Relaxed structures: amorphous B35Ti33Mg32

A learned potential made each cell by melting and quenching, and DFT then relaxed it at 0 K.

A cell of the glass, with its volume free (B34Mg31Ti32), relaxed in r2SCAN:
97
Lattice="11.3098 0 0 0 11.3098 0 0 0 11.3098" pbc="T T T"
Ti 3.199 7.005 0.115
B 0.056 9.496 0.382
B 8.175 7.872 0.467
Mg 6.574 0.178 0.725
B 2.668 4.77 0.715
B 1.019 8.09 0.655
B 3.913 0.451 0.824
Ti 4.726 4.193 0.936
Ti 9.211 10.066 0.919
Mg 10.671 3.125 0.993
Ti 2.234 10.04 0.989
B 2.161 1.16 1.076
Mg 7.654 3.034 1.053
B 4.041 8.737 1.201
B 3.643 2.044 1.373
Ti 9.308 5.662 1.36
Ti 6.314 8.757 1.476
B 4.499 10.352 1.502
Ti 0.962 6.037 1.758
B 3.16 5.373 2.184
Ti 2.191 3.27 2.44
Mg 6.671 5.671 2.545
Ti 11.149 8.745 2.521
B 7.748 10.098 2.608
Mg 0.17 0.664 2.725
B 3.783 9.431 2.741
Ti 5.251 2.445 2.815
Ti 8.506 7.905 2.761
Ti 4.3 7.188 2.85
B 10.386 6.626 3.043
Ti 3.071 0.394 3.06
Mg 8.437 0.913 3.141
B 4.104 4.367 3.225
B 9.352 9.964 3.181
B 6.324 7.82 3.628
Mg 5.569 10.621 3.621
Ti 11.043 4.545 3.819
B 9.01 5.906 3.809
Mg 8.184 3.665 3.88
B 0.552 6.807 3.85
Mg 2.133 8.785 4.253
B 1.234 2.913 4.387
Ti 2.43 5.532 4.408
Mg 7.658 9.544 4.893
Ti 3.44 2.739 5.007
Mg 5.604 4.525 5.087
Ti 10.074 7.524 5.202
Mg 10.715 10.332 5.214
Ti 7.427 6.823 5.26
Mg 6.474 1.424 5.408
B 0.571 6.177 5.398
Mg 10.252 2.033 5.492
Mg 4.584 7.578 5.549
Mg 1.565 0.856 6.001
Mg 9.377 4.869 6.237
Ti 0.978 4.016 6.42
Mg 3.989 10.681 6.523
B 1.665 6.207 6.693
B 8.413 8.394 6.697
B 11.238 6.247 6.933
B 2.791 2.906 7.067
Ti 3.491 5.028 7.09
Ti 0.792 8.395 7.145
Mg 8.494 11.031 7.198
B 9.86 9.107 7.259
Mg 5.089 2.714 7.618
Mg 6.276 8.728 7.632
Mg 8.213 2.623 7.683
Mg 6.469 5.63 7.759
Ti 9.471 7.021 8.082
B 2.101 10.288 8.088
Ti 11.215 10.923 8.296
Mg 3.421 7.657 8.363
B 2.159 3.608 8.474
Ti 2.712 1.305 8.593
Mg 11.252 2.495 8.704
Mg 6.23 0.292 8.796
Ti 1.111 5.733 8.827
B 10.44 8.869 8.876
Ti 8.264 9.16 9.739
B 2.068 10.834 9.682
Ti 3.804 4.625 9.776
Ti 1.206 8.87 9.812
Mg 6.616 3.743 9.891
Mg 9.355 4.561 9.87
Mg 8.974 0.915 10.152
Mg 4.334 9.89 10.312
B 10.43 9.882 10.262
Ti 4.623 1.931 10.638
Mg 6.393 6.627 10.708
B 2.709 0.667 10.759
Ti 1.999 2.993 10.854
B 1.616 5.287 10.932
B 1.009 6.829 10.868
Ti 10.248 7.619 10.927
Ti 0.432 0.362 11.007
B 11.183 5.506 10.992

A cell of the glass, with its volume free (B36Mg33Ti34), relaxed in r2SCAN:
103
Lattice="11.458 0 0 0 11.458 0 0 0 11.458" pbc="T T T"
B 2.766 0.4 0.003
Mg 1.747 8.781 0.125
Mg 10.099 8.778 0.132
Mg 6.871 4.861 0.219
Ti 4.481 10.28 0.216
Mg 0.095 3.696 0.537
Mg 7.054 8.402 0.531
B 2.387 3.212 0.674
Mg 4.625 7.084 0.743
Ti 9.533 5.682 0.806
B 1.772 1.582 0.909
Mg 2.235 5.553 1.11
Ti 8.391 2.691 1.262
B 6.138 2.812 1.349
Ti 4.105 1.678 1.425
Mg 6.566 0.365 1.96
Ti 2.086 11.118 2.093
Mg 4.719 4.556 2.227
Mg 10.938 0.902 2.265
Mg 11.171 9.307 2.63
B 4.316 11.115 2.701
Mg 0.128 6.233 2.792
Mg 2.67 8.066 2.767
Ti 1.935 2.75 2.949
Mg 7.174 6.405 3.026
Mg 8.242 9.552 3.024
Mg 9.99 3.788 3.448
B 3.413 0.925 3.557
Ti 6.963 3.359 3.615
Ti 5.282 8.884 3.57
B 0.817 10.701 4.009
B 1.787 0.619 4.087
Ti 2.807 5.438 4.178
Mg 8.496 0.999 4.331
B 4.951 6.584 4.279
B 5.77 5.064 4.434
Ti 4.383 3.104 4.541
Ti 5.348 0.304 4.642
Ti 3.127 10.279 4.606
Mg 9.493 7.449 4.82
Mg 0.098 1.84 4.989
Mg 0.853 8.069 5.042
B 2.06 3.505 5.13
B 6.324 2.178 5.383
B 4.625 5.526 5.647
B 1.251 11.32 5.568
Ti 0.417 4.971 5.656
Ti 3.573 7.523 5.731
Mg 10.503 10.468 5.749
B 7.828 2.724 5.835
Mg 8.593 4.941 5.821
B 4.914 9.333 5.787
Mg 7.179 9.966 5.823
Ti 2.808 1.477 5.906
Ti 6.327 7.026 6.087
B 4.996 1.847 6.353
B 1.262 3.055 6.666
Ti 6.049 4.057 6.869
Ti 3.034 4.479 6.86
Mg 10.15 2.86 7.017
Ti 2.066 9.776 7.113
Ti 4.495 11.085 7.173
Ti 6.793 0.991 7.388
B 4.643 6.049 7.409
B 7.969 2.851 7.48
Mg 1.448 6.899 7.586
Mg 8.599 8.452 7.609
Ti 0.901 0.833 7.816
B 7.9 6.144 7.791
Ti 10.248 6.046 7.911
B 2.232 2.693 8.003
Ti 4.513 8.426 8.088
Mg 9.394 11.344 8.386
Ti 4.401 2.249 8.521
B 6.738 2.743 8.62
Ti 0.688 4.303 8.625
B 4.528 4.63 8.622
Mg 11.38 9.128 8.9
B 8.235 1.933 8.984
B 2.918 3.955 9.093
Ti 8.283 4.334 9.107
Ti 6.071 6.316 9.13
B 2.337 8.455 9.161
B 5.009 0.197 9.336
B 5.923 3.955 9.381
Ti 2.865 10.787 9.442
Mg 6.714 10.01 9.455
Ti 3.223 6.299 9.581
Mg 10.563 2.195 9.754
Mg 8.754 7.015 9.975
B 10.221 4.99 10.143
Ti 2.07 2.135 10.188
B 3.628 8.671 10.234
B 5.215 8.18 10.276
Ti 0.345 6.481 10.394
B 4.15 0.998 10.594
B 8.511 2.447 10.569
B 2.067 4.418 10.572
Ti 6.343 1.811 10.657
Ti 4.283 3.842 10.916
Mg 0.361 11.385 10.965
B 9.282 3.87 11.087
Mg 8.727 0.021 11.449

A cell of the glass, with its volume free (B34Mg31Ti32), relaxed in r2SCAN:
97
Lattice="11.2271 0 0 0 11.2271 0 0 0 11.2271" pbc="T T T"
Mg 0.048 10.208 0.11
Mg 1.762 7.946 0.404
Mg 8.673 0.238 0.543
Ti 1.442 1.562 0.626
Mg 6.375 6.701 0.729
Mg 3.326 10.554 0.714
Mg 6.304 9.827 0.788
Ti 0.847 5.25 0.932
Ti 5.203 1.451 0.951
Mg 10.037 2.882 0.968
B 4.519 5.381 1.449
Mg 9.01 8.523 1.377
B 2.904 5.954 1.787
Ti 3.202 3.523 1.893
B 11.064 7.249 1.996
Mg 4.346 7.98 2.11
B 1.466 10.019 2.223
Ti 6.07 4.068 2.332
Mg 9.291 5.581 2.28
B 0.148 8.964 2.392
B 0.743 3.806 2.693
Ti 10.609 0.112 2.841
Mg 7.607 1.673 2.897
B 0.934 2.08 2.87
B 1.905 5.126 2.989
B 4.96 2.029 3.066
B 2.937 9.715 3.085
Ti 2.698 0.729 3.187
Ti 1.8 7.563 3.205
Ti 5.128 10.947 3.211
Mg 7.639 9.879 3.634
Ti 4.111 5.505 3.758
Mg 6.904 7.066 3.788
Ti 10.251 2.681 3.949
B 4.324 3.311 3.907
Ti 10.078 7.964 4.005
B 0.768 1.204 4.382
Ti 2.062 3.308 4.495
Ti 0.082 5.356 4.513
B 2.11 5.801 4.538
Ti 0.851 9.944 4.508
B 8.834 0.54 4.602
B 9.621 10.213 4.75
Ti 4.086 9.059 4.86
Ti 6.312 3.448 4.955
B 6.982 0.68 5.056
Mg 8.632 5.055 5.07
Ti 4.601 1.474 5.304
B 3.013 7.039 5.269
B 5.943 10.569 5.305
B 8.693 8.754 5.471
B 4.109 3.768 5.566
Ti 8.531 2.235 6.043
B 10.293 9.345 6.027
Ti 10.559 0.567 6.154
Mg 5.295 5.951 6.233
Mg 0.891 7.683 6.172
Mg 2.121 0.567 6.273
B 3.04 2.787 6.532
Ti 8.152 10.601 6.548
Ti 0.02 3.295 6.555
Ti 2.471 5.143 6.557
Mg 6.547 8.439 6.72
B 0.191 5.503 7.094
Mg 9.497 7.066 7.136
Ti 3.444 7.882 7.289
Mg 4.624 10.526 7.385
B 3.802 1.616 7.514
Mg 6.376 1.583 7.462
Mg 7.63 4.402 7.756
B 8.847 1.009 7.948
Ti 4.615 3.739 7.921
B 9.488 2.531 8.056
B 1.066 4.569 8.18
B 3.611 5.995 8.298
Mg 10.41 9.72 8.417
Ti 1.941 2.539 8.695
B 2.703 4.687 8.781
Ti 1.443 6.68 8.85
Mg 5.821 6.293 9.048
Ti 10.397 4.244 9.137
Mg 1.977 10.506 9.063
Mg 7.115 10.835 9.332
Ti 4.451 1.267 9.56
Ti 10.6 1.351 9.556
Mg 7.923 8.179 9.726
B 3.578 3.557 9.835
B 1.244 4.633 9.918
Mg 4.484 8.779 9.913
Mg 7.749 2.36 9.954
B 0.521 3.116 10.523
Mg 10.407 6.997 10.602
Ti 3.342 5.69 10.731
Mg 8.199 5.094 10.753
B 2.132 3.544 11.007
Ti 5.403 3.923 11.002
B 3.445 2.423 11.117

A cell of the glass, with its volume free (B36Mg33Ti34), relaxed in r2SCAN:
103
Lattice="11.505 0 0 0 11.505 0 0 0 11.505" pbc="T T T"
Mg 2.442 1.571 0.046
Mg 10.954 1.612 0.157
Mg 7.268 10.543 0.375
Mg 1.12 10.569 0.377
Mg 7.096 4.602 0.503
B 9.367 5.523 0.488
Mg 8.02 1.833 0.716
Mg 2.566 7.301 0.88
Mg 5.506 8.214 0.936
Mg 1.433 4.255 0.954
Mg 8.595 7.827 1.168
Mg 5.247 2.099 1.493
Ti 9.858 3.812 1.83
Mg 9.893 10.508 1.846
Mg 4.492 5.137 2.04
Mg 11.098 6.378 1.96
B 8.584 5.577 2.061
Mg 4.054 10.995 2.444
Mg 0.84 1.071 2.573
Mg 0.956 8.964 2.84
Ti 6.754 6.596 3.142
Ti 9.624 1.543 3.322
Ti 7.34 3.771 3.289
Ti 6.962 9.409 3.29
Mg 3.033 2.988 3.48
Mg 4.019 8.272 3.619
Ti 2.052 6.019 3.738
Ti 6.828 0.789 3.808
B 8.686 10.816 3.906
Ti 9.701 8.517 4.043
B 11.473 7.023 4.068
Mg 0.182 3.735 4.157
Ti 9.354 5.793 4.237
B 9.35 3.511 4.391
B 7.749 7.661 4.765
Ti 10.798 10.94 4.767
Mg 2.176 11.336 4.811
B 0.356 1.44 4.854
B 8.191 2.28 4.9
Ti 5.329 10.789 5.143
B 8.701 0.547 5.18
B 6.533 2.816 5.214
Ti 5.163 4.934 5.199
B 0.471 5.971 5.317
B 7.185 6.146 5.334
B 3.602 6.671 5.298
Ti 1.426 8.142 5.449
B 10.722 7.102 5.62
Mg 4.341 1.887 5.863
Ti 5.728 7.968 5.935
Mg 7.961 9.792 5.922
Ti 10.156 2.101 6.165
Ti 8.063 4.198 6.184
B 10.495 8.78 6.178
B 0.463 0.598 6.359
B 3.473 7.795 6.57
Ti 1.469 2.654 6.683
Ti 7.291 1.362 6.81
B 6.043 3.364 6.825
Ti 2.14 5.75 6.819
Ti 8.813 7.063 6.79
Ti 10.7 4.86 6.893
B 4.366 6.326 6.87
Ti 3.522 10.12 6.87
B 1.925 0.434 7.196
Ti 0.569 10.073 7.267
B 5.882 10.106 7.291
B 5.296 0.309 7.389
Mg 9.604 11.26 7.507
Ti 6.388 5.808 7.639
B 2.18 8.136 7.563
B 9.846 8.987 7.75
Ti 0.045 7.445 7.77
B 5.492 2.058 7.926
B 9.267 3.361 7.955
Ti 4.15 4.059 8.042
B 10.963 2.918 8.159
B 8.744 5.025 8.201
Ti 4.509 8.254 8.535
B 4.908 10.626 8.611
B 2.05 10.993 8.612
Ti 3.477 1.156 8.701
B 10.032 6.111 8.718
Ti 0.45 1.018 8.855
Ti 7.078 3.523 8.943
B 0.161 5.443 8.925
B 9.595 7.814 8.906
Mg 7.451 9.036 8.854
B 3.393 10.2 9.08
Ti 1.441 3.595 9.24
Ti 6.342 0.575 9.49
Mg 9.051 1.542 9.45
B 5.116 2.485 9.477
Mg 2.401 6.136 9.637
Mg 1.735 8.877 9.749
Ti 10.062 4.2 10.005
Mg 8.125 6.421 10.036
Mg 10.226 9.959 10.01
Mg 5.259 6.186 10.355
Mg 11.016 6.962 10.726
B 4.672 1.549 10.764
Ti 4.077 3.701 10.854
Mg 4.344 10.63 11.073

A cell of the glass, with its volume free (B34Mg31Ti32), relaxed in r2SCAN:
97
Lattice="11.2696 0 0 0 11.2696 0 0 0 11.2696" pbc="T T T"
Mg 1.49 0.045 0.043
Ti 4.556 7.651 0.138
Ti 6.572 2.561 0.32
Mg 1.532 3.282 0.273
B 3.627 9.779 0.276
Mg 11.123 6.024 0.463
B 6.627 6.51 0.751
B 8.382 9.73 0.841
Ti 1.883 8.235 1.017
Mg 10.061 0.454 1.082
Ti 4.904 4.885 1.103
Ti 5.811 10.259 1.108
Mg 9.589 3.358 1.402
Ti 8.825 7.204 1.379
Mg 3.965 1.625 1.549
B 10.86 8.217 1.638
B 3.412 6.474 1.651
B 4.017 9.274 1.838
B 0.386 9.691 1.793
B 7.521 8.866 1.962
Ti 5.712 7.608 2.503
Mg 7.296 5.059 2.604
Mg 1.568 5.496 2.649
Mg 7.463 0.504 2.698
Ti 2.342 10.55 2.677
Ti 9.511 9.73 2.819
Mg 0.942 1.93 2.945
B 0.16 10.88 2.938
B 3.978 5.897 3.15
B 6.804 9.494 3.342
Mg 5.915 2.708 3.428
Mg 9.938 5.399 3.582
Mg 3.24 8.034 3.579
Ti 0.407 8.138 3.729
Mg 3.365 3.746 3.929
Ti 8.107 7.678 4.048
Ti 4.868 10.456 4.005
Mg 9.513 1.658 4.386
B 6.039 8.619 4.696
B 2.683 9.966 4.828
Ti 5.309 6.042 4.914
B 10.071 7.29 5.011
B 9.963 9.04 4.955
Ti 0.331 10.605 5.099
Mg 2.935 1.104 5.286
Mg 0.559 3.93 5.327
B 0.089 6.258 5.309
Ti 7.961 10.126 5.298
Ti 2.402 6.222 5.464
B 1.968 8.575 5.483
Mg 7.411 3.934 5.704
Mg 6.057 1.058 6.023
B 5.931 9.867 5.987
B 9.094 8.177 6.17
Ti 4.153 8.468 6.248
Ti 9.427 5.944 6.577
B 9.908 9.776 6.584
Mg 6.914 7.565 6.697
Ti 0.101 8.111 6.68
Mg 4.164 3.684 6.844
Mg 0.133 1.655 6.931
B 0.538 5.877 6.923
B 4.672 10.554 6.904
B 4.179 6.173 7.033
Mg 2.215 10.273 7.179
Mg 8.735 0.629 7.427
Ti 2.221 7.053 8.084
Ti 6.379 10.087 8.164
Mg 9.125 3.737 8.282
Ti 6.299 5.111 8.3
Mg 1.573 4.218 8.385
Ti 9.089 8.499 8.367
B 4.204 9.755 8.379
Ti 11.003 10.499 8.535
B 3.822 5.429 8.602
Mg 6.462 2.245 8.703
B 8.668 6.055 8.713
Mg 2.247 1.361 8.814
Ti 4.992 7.493 8.81
Ti 10.847 6.287 8.961
B 0.324 8.419 8.975
B 7.315 6.942 9.152
Ti 2.482 9.198 9.725
Mg 10.551 1.921 9.908
Ti 4.085 3.414 10.002
B 4.731 5.511 10.041
Mg 4.61 0.496 10.143
B 8.956 7.104 10.137
B 4.849 9.465 10.062
B 1.059 7.508 10.216
Mg 8.113 11.173 10.293
B 6.022 4.337 10.388
B 6.178 6.286 10.374
Ti 2.625 5.896 10.671
Ti 8.051 5.194 10.838
Ti 7.12 8.413 10.808
Ti 10.343 8.911 10.886

A cell of the glass, with its volume free (B36Mg33Ti34), relaxed in r2SCAN:
103
Lattice="11.4851 0 0 0 11.4851 0 0 0 11.4851" pbc="T T T"
Mg 1.799 5.608 0.064
Ti 4.123 3.983 0.246
Mg 6.628 5.458 0.226
Ti 1.539 10.624 0.187
Mg 8.026 9.588 0.369
Ti 5.491 8.416 0.7
B 3.752 10.528 0.688
Mg 10.875 3.533 0.941
Mg 0.282 7.946 0.869
Mg 8.719 1.059 1.097
B 4.595 6.211 1.066
Ti 3.07 8.293 1.319
Ti 3.434 1.282 1.365
Mg 6.083 2.44 1.587
Mg 9.084 7.092 1.924
Mg 1.973 3.549 1.982
B 5.198 4.795 2.018
Mg 10.267 10.006 2.084
Mg 0.464 0.894 2.167
B 1.108 9.769 2.198
Mg 5.493 10.887 2.456
B 4.242 3.483 2.573
Mg 8.252 4.163 2.605
Mg 0.068 5.487 3.075
Ti 3.438 5.848 3.079
Mg 6.393 6.588 3.053
Ti 2.709 10.741 3.378
Mg 7.741 9.322 3.59
Ti 1.491 8.194 3.743
Ti 4.23 1.574 3.864
B 0.502 10.221 3.859
Ti 4.612 8.559 3.952
Mg 7.311 1.435 4.07
B 3.35 3.669 4.15
Ti 5.482 4.223 4.338
B 1.926 4.573 4.33
Ti 1.458 2.458 4.358
B 0.964 0.279 4.56
Mg 10.077 0.137 4.672
Mg 10.058 3.051 4.752
B 1.705 6.171 4.774
B 4.705 6.511 4.798
Mg 9.102 6.014 4.961
B 0.089 6.785 5.002
Ti 10.496 8.672 4.994
B 3.154 7.215 5.068
B 2.485 0.658 5.334
B 2.969 8.936 5.287
Ti 4.32 10.847 5.763
Ti 3.385 5.164 6.072
Ti 0.521 4.682 6.162
Ti 1.376 10.203 6.185
Ti 3.784 2.405 6.325
Mg 7.496 3.639 6.252
Ti 6.266 6.273 6.328
Mg 6.628 9.29 6.315
Ti 0.744 1.619 6.625
B 10.773 6.96 6.602
Ti 1.448 7.466 6.73
Mg 6.699 0.824 6.904
B 5.291 4.249 6.992
B 11.082 8.769 7.033
B 2.741 0.463 7.087
Ti 4.029 8.104 7.296
Mg 10.322 11.035 7.54
B 5.63 2.762 7.783
B 1.855 3.404 7.78
B 11.44 5.944 7.823
Mg 8.967 8.453 7.765
B 3.322 10.449 7.788
Mg 9.478 2.462 7.882
Ti 9.222 5.534 7.872
B 4.624 5.672 7.96
B 4.987 10.104 7.975
B 2.489 1.843 8.171
B 2.175 9.283 8.217
B 7.419 6.855 8.283
B 0.415 9.412 8.338
B 5.714 6.887 8.398
Ti 2.183 5.627 8.571
Ti 4.43 0.772 8.694
B 0.866 2.132 8.751
Ti 6.625 4.843 8.774
Ti 3.981 3.64 8.919
B 2.495 7.816 9.034
Ti 1.541 11.359 8.996
Ti 0.028 4.144 9.191
Ti 6.309 8.744 9.303
Mg 8.156 11.374 9.48
Mg 11.471 7.188 9.614
B 1.336 9.169 9.831
Mg 6.471 2.351 10.018
Ti 3.663 9.572 9.975
Ti 4.303 6.757 10.211
Ti 10.609 9.825 10.242
Mg 10.808 1.258 10.373
Mg 8.649 7.061 10.389
Mg 8.859 3.908 10.538
Ti 2.065 2.228 10.619
B 2.163 7.861 10.723
B 3.412 0.261 10.803
B 4.28 1.846 10.795
Mg 5.736 11.292 11.119
